Relaxed structures: I41/amd MoB(001) on P63/mmc Ti3SiC2(10-12)

6 cells of MoB(001) on 1 of Ti3SiC2(10-12), with [010] along [1-210]; the film is strained by −1.4% and −1.6% in the plane and +1.4% along its normal. The learned potential PET-MAD placed the film on the substrate, for up to three pairs of terminations. DFT then relaxed up to 6 Å on each side of the interface, with the rest of the substrate held and the rest of the film rigid, and the same atoms of each slab alone.

The interface (36 B, 20 C, 36 Mo, 10 Si and 30 Ti atoms), relaxed in r2SCAN+rVV10:
132
Lattice="3.0661 0 0 0 18.4322 0 0 0 38.4" pbc="T T F"
C 1.533 4.423 6.875
Ti 0 12.729 7.108
Si 1.535 10.595 7.182
C 1.532 14.018 7.432
Ti 0.002 3.592 7.727
Ti 1.533 6.002 8.05
Ti 0 15.428 8.087
Ti 3.066 8.723 8.2
C 1.533 16.902 8.412
Ti 3.065 18.169 8.98
C 0 5.159 9.206
Si 1.53 1.938 9.304
C 1.532 7.865 9.25
Si 3.064 11.167 9.269
Ti 1.532 13.355 9.533
C 3.066 14.691 10.041
Ti 1.533 4.367 10.413
Ti 3.065 6.92 10.492
Ti 1.532 16.157 10.544
Ti 1.532 9.455 10.67
C 0 17.638 10.993
Ti 1.533 0.505 11.545
C 1.533 5.949 11.741
Si 3.061 2.693 11.801
C 3.066 8.655 11.84
Si 1.532 11.909 11.769
Ti 0.001 14.106 12.045
C 1.533 15.421 12.575
Ti 0 5.144 12.895
Ti 1.533 7.686 13.054
Ti 0 16.902 13.054
Ti 0 10.229 13.214
C 1.533 18.383 13.533
Ti 0 1.233 14.078
Si 1.534 3.459 14.324
C 0 6.753 14.274
Si 0.001 12.674 14.274
C 1.533 9.434 14.37
Ti 1.533 14.886 14.562
C 0 16.135 15.17
Ti 1.533 5.989 15.451
Ti 0 8.495 15.626
Ti 1.533 17.582 15.63
Ti 1.533 11.001 15.718
C 0 0.586 16.085
Ti 1.533 1.92 16.541
Si 0 4.185 16.61
Si 1.533 13.442 16.639
C 1.533 7.587 16.837
C 0 10.261 16.956
Ti 0 15.473 17.239
C 1.533 16.74 17.846
Ti 0 6.76 18.03
Ti 1.533 9.333 18.132
Ti 0 12.068 18.091
Ti 0 18.284 18.166
C 1.533 1.316 18.529
Si 1.533 4.877 18.742
Ti 0 2.774 18.769
C 1.533 11.281 19.374
B 0 8.416 19.9
B 0 14.542 19.991
Mo 1.533 16.192 19.951
B 0 5.291 20.219
B 0 11.36 20.2
B 0 17.679 20.386
Mo 1.533 0.814 20.573
Mo 1.533 6.874 20.649
Mo 1.533 13.09 20.693
B 0 2.32 20.79
Mo 1.533 9.839 20.917
Mo 1.533 3.826 21.002
Mo 0 14.595 22.504
Mo 0 8.364 22.606
Mo 0 11.52 22.607
Mo 0 17.629 22.605
Mo 0 5.407 22.677
Mo 0 2.238 22.846
B 1.533 9.951 23.346
B 1.533 13.085 23.256
B 1.533 16.105 23.319
B 1.533 0.681 23.397
B 1.533 3.819 23.434
B 1.533 6.892 23.4
B 1.533 11.515 24.338
B 1.533 14.579 24.293
B 1.533 17.604 24.347
B 1.533 5.362 24.41
B 1.533 8.426 24.383
B 1.533 2.259 24.506
Mo 0 6.893 25.137
Mo 0 9.969 25.088
Mo 0 13.043 25.06
Mo 0 16.08 25.101
Mo 0 0.693 25.166
Mo 0 3.831 25.168
Mo 1.533 2.275 26.915
Mo 1.533 5.347 26.915
Mo 1.533 8.419 26.915
Mo 1.533 11.492 26.915
Mo 1.533 14.563 26.915
Mo 1.533 17.636 26.915
B 0 0.738 27.631
B 0 3.81 27.631
B 0 6.882 27.631
B 0 9.954 27.631
B 0 13.026 27.631
B 0 16.098 27.631
B 1.533 0.737 28.695
B 1.533 3.809 28.695
B 1.533 6.881 28.695
B 1.533 9.953 28.695
B 1.533 13.025 28.695
B 1.533 16.097 28.695
Mo 0 2.273 29.35
Mo 0 5.346 29.35
Mo 0 8.418 29.35
Mo 0 11.489 29.35
Mo 0 14.562 29.35
Mo 0 17.634 29.35
Mo 1.534 0.74 31.269
Mo 1.534 3.812 31.269
Mo 1.534 6.884 31.269
Mo 1.534 9.956 31.269
Mo 1.534 13.028 31.269
Mo 1.534 16.1 31.269
B 0.002 2.278 31.605
B 0.002 5.35 31.605
B 0.002 8.422 31.605
B 0.002 11.494 31.605
B 0.002 14.566 31.605
B 0.002 17.638 31.605

The slab of P63/mmc Ti3SiC2(10-12) alone (20 C, 10 Si and 30 Ti atoms), relaxed in r2SCAN+rVV10:
60
Lattice="3.0661 0 0 0 18.4322 0 0 0 25.6" pbc="T T F"
C 1.533 4.423 6.617
Si 1.535 10.595 6.925
Ti 0 12.729 6.851
C 1.532 14.018 7.175
Ti 0.002 3.592 7.47
Ti 1.533 6.002 7.793
Ti 0 15.428 7.83
Ti 3.066 8.723 7.943
C 1.533 16.902 8.155
Ti 3.065 18.169 8.723
C 0 5.159 8.949
Si 1.53 1.938 9.046
C 1.532 7.865 8.993
Si 3.064 11.167 9.012
Ti 1.532 13.355 9.276
C 3.066 14.691 9.784
Ti 1.533 4.367 10.156
Ti 3.065 6.92 10.235
Ti 1.532 16.157 10.287
Ti 1.532 9.455 10.413
C 0 17.638 10.735
Ti 1.533 0.505 11.287
Si 3.061 2.693 11.544
C 1.533 5.949 11.484
Si 1.532 11.909 11.512
C 3.066 8.655 11.583
Ti 0.001 14.106 11.787
C 1.533 15.421 12.318
Ti 0 5.144 12.638
Ti 1.533 7.686 12.797
Ti 0 16.902 12.797
Ti 0 10.229 12.956
C 1.533 18.383 13.276
Ti 0 1.26 13.808
C 0 6.73 14.012
Si 0.001 12.676 14.021
Si 1.533 3.464 14.075
C 1.533 9.431 14.127
Ti 1.533 14.876 14.341
C 0 16.176 14.871
Ti 1.533 5.914 15.152
Ti 1.533 17.657 15.321
Ti 0 8.449 15.36
Ti 1.533 11.017 15.481
C 0 0.682 15.818
Ti 1.533 2.014 16.309
Si 0 4.217 16.578
C 1.533 7.472 16.624
C 0 10.212 16.673
Si 1.533 13.483 16.652
Ti 0 15.663 16.902
C 1.533 16.936 17.446
Ti 0 6.548 17.673
Ti 1.533 9.35 17.814
Ti 0 18.426 17.783
Ti 0 11.778 18.136
C 1.533 1.418 18.402
Ti 0 2.734 18.747
Si 1.533 4.866 19.007
C 1.533 10.911 18.98

The strained slab of I41/amd MoB(001) alone (36 B and 36 Mo atoms), relaxed in r2SCAN+rVV10:
72
Lattice="3.0661 0 0 0 18.4322 0 0 0 25.6" pbc="T T F"
B 0.003 2.248 7.159
B 0.003 5.321 7.159
B 0.003 8.393 7.159
B 0.003 11.465 7.159
B 0.003 14.537 7.159
B 0.003 17.609 7.159
Mo 1.536 0.713 7.587
Mo 1.536 3.785 7.587
Mo 1.536 6.857 7.587
Mo 1.536 9.929 7.587
Mo 1.536 13.001 7.587
Mo 1.536 16.073 7.587
Mo 0.003 2.248 9.444
Mo 0.003 5.32 9.444
Mo 0.003 8.393 9.444
Mo 0.003 11.465 9.444
Mo 0.003 14.537 9.444
Mo 0.003 17.608 9.444
B 1.536 0.712 10.137
B 1.536 3.784 10.137
B 1.536 6.856 10.137
B 1.536 9.929 10.137
B 1.536 13.001 10.137
B 1.536 16.073 10.137
B 1.536 2.248 11.18
B 1.536 5.321 11.18
B 1.536 8.393 11.18
B 1.536 11.465 11.18
B 1.536 14.537 11.181
B 1.536 17.609 11.18
Mo 0.003 0.712 11.903
Mo 0.003 3.784 11.903
Mo 0.003 6.856 11.903
Mo 0.003 9.928 11.903
Mo 0.003 13.001 11.903
Mo 0.003 16.073 11.903
Mo 1.536 2.248 13.7
Mo 1.536 5.321 13.7
Mo 1.536 8.393 13.7
Mo 1.536 11.465 13.7
Mo 1.536 14.537 13.7
Mo 1.536 17.609 13.7
B 0.002 0.711 14.416
B 0.002 3.783 14.416
B 0.002 6.855 14.416
B 0.002 9.927 14.416
B 0.002 12.999 14.416
B 0.002 16.072 14.416
B 1.535 0.71 15.48
B 1.535 3.782 15.48
B 1.535 6.854 15.48
B 1.535 9.926 15.48
B 1.535 12.998 15.48
B 1.535 16.07 15.48
Mo 0.002 2.247 16.136
Mo 0.002 5.319 16.136
Mo 0.002 8.391 16.136
Mo 0.002 11.463 16.136
Mo 0.002 14.535 16.136
Mo 0.002 17.607 16.136
Mo 1.536 0.713 18.054
Mo 1.536 3.785 18.054
Mo 1.536 6.857 18.054
Mo 1.536 9.929 18.054
Mo 1.536 13.001 18.054
Mo 1.536 16.073 18.054
B 0.004 2.251 18.39
B 0.004 5.323 18.39
B 0.004 8.395 18.39
B 0.004 11.467 18.39
B 0.004 14.54 18.39
B 0.004 17.611 18.39
